Relaxed point defects in BiMoO4 (Pnna)

Each is one defect in a periodic cell, named by the atoms that it adds and removes. Nearby atoms may have rearranged, and its site needn't be the most stable one. Unless it was free, the lattice is the bulk crystal's, which may come from another functional.

One O vacancy (Bi16Mo16O63, net moment 15.4 μB), relaxed in r2SCAN:
95
Lattice="-11.1586 0 0 5.5793 0 9.8177 0 11.8581 0" pbc="T T T"
O -10.505 2.393 0.023
O -4.888 2.501 0.105
O -0.872 9.484 0.098
O -6.436 9.518 0.153
O -5.129 7.119 0.407
O -3.352 4.821 0.484
O -10.642 7.023 0.481
Bi -1.464 5.779 1.138
Bi -6.945 5.997 1.082
Mo -9.092 2.95 1.19
Mo -10.462 8.738 1.211
Mo -4.871 8.894 1.202
Mo -3.519 2.909 1.271
Bi -1.321 11.749 1.323
Bi -6.9 11.817 1.384
O -8.835 1.135 1.935
O -3.236 1.162 2.028
O -5.022 10.744 2.002
O 0.506 10.674 1.983
O -1.935 3.598 2.286
O -3.553 8.347 2.348
O -7.529 3.492 2.396
O -9.101 8.331 2.393
O 0.844 3.653 2.498
O -6.335 8.34 2.545
O -0.73 8.325 2.489
O -4.721 3.591 2.604
O -0.435 1.169 2.838
O -7.832 10.721 2.917
O -2.262 10.701 2.903
O -6.027 1.158 2.961
Bi 1.446 11.786 3.5
Mo -0.697 2.917 3.637
Mo -6.309 2.987 3.639
Bi -4.127 11.825 3.583
Mo -7.685 8.83 3.72
Mo -2.066 8.889 3.711
Bi -4.242 5.902 3.778
Bi 1.342 5.871 3.858
O -0.547 4.803 4.424
O -2.354 7.084 4.409
O -6.095 4.773 4.481
O -7.899 7.09 4.523
O -2.039 2.437 4.795
O -3.663 9.498 4.752
O 1.941 9.485 4.818
O -7.631 2.432 4.887
O -4.804 2.394 4.996
O 0.75 2.453 4.95
O -0.863 9.437 4.975
O -6.446 9.554 5.041
O -3.353 4.797 5.341
O -5.144 7.106 5.324
O 2.291 4.784 5.402
O 0.453 7.07 5.404
Bi -1.505 5.847 5.997
Mo 2.099 2.882 6.126
Bi -6.992 5.856 6.074
Mo -4.853 8.845 6.097
Mo -3.503 2.931 6.153
Mo 0.701 8.843 6.169
Bi -6.927 11.694 6.189
Bi -1.348 11.857 6.327
O -5.028 10.774 6.835
O 2.319 1.181 6.925
O 0.537 10.744 6.891
O -3.221 1.208 6.984
O -1.928 3.622 7.18
O 3.678 3.594 7.279
O -3.517 8.438 7.263
O 2.074 8.351 7.321
O -6.32 8.382 7.434
O -4.726 3.563 7.469
O 0.905 3.602 7.451
O -0.732 8.429 7.457
O -6.074 1.179 7.744
O -0.439 1.18 7.819
O 3.336 10.719 7.83
O -2.268 10.793 7.909
Bi -4.164 11.788 8.477
Bi 1.472 11.766 8.48
Mo 4.824 2.849 8.57
Mo -0.68 2.979 8.554
Mo 3.514 8.811 8.617
Mo -2.112 8.879 8.631
Bi 1.36 5.852 8.678
Bi -4.067 5.48 8.946
O -0.559 4.892 9.269
O 5.011 4.715 9.369
O -2.332 7.126 9.422
O 3.265 7.105 9.404
O 3.468 2.381 9.699
O -2.115 2.61 9.702
O -3.699 9.499 9.732
O 1.937 9.55 9.695
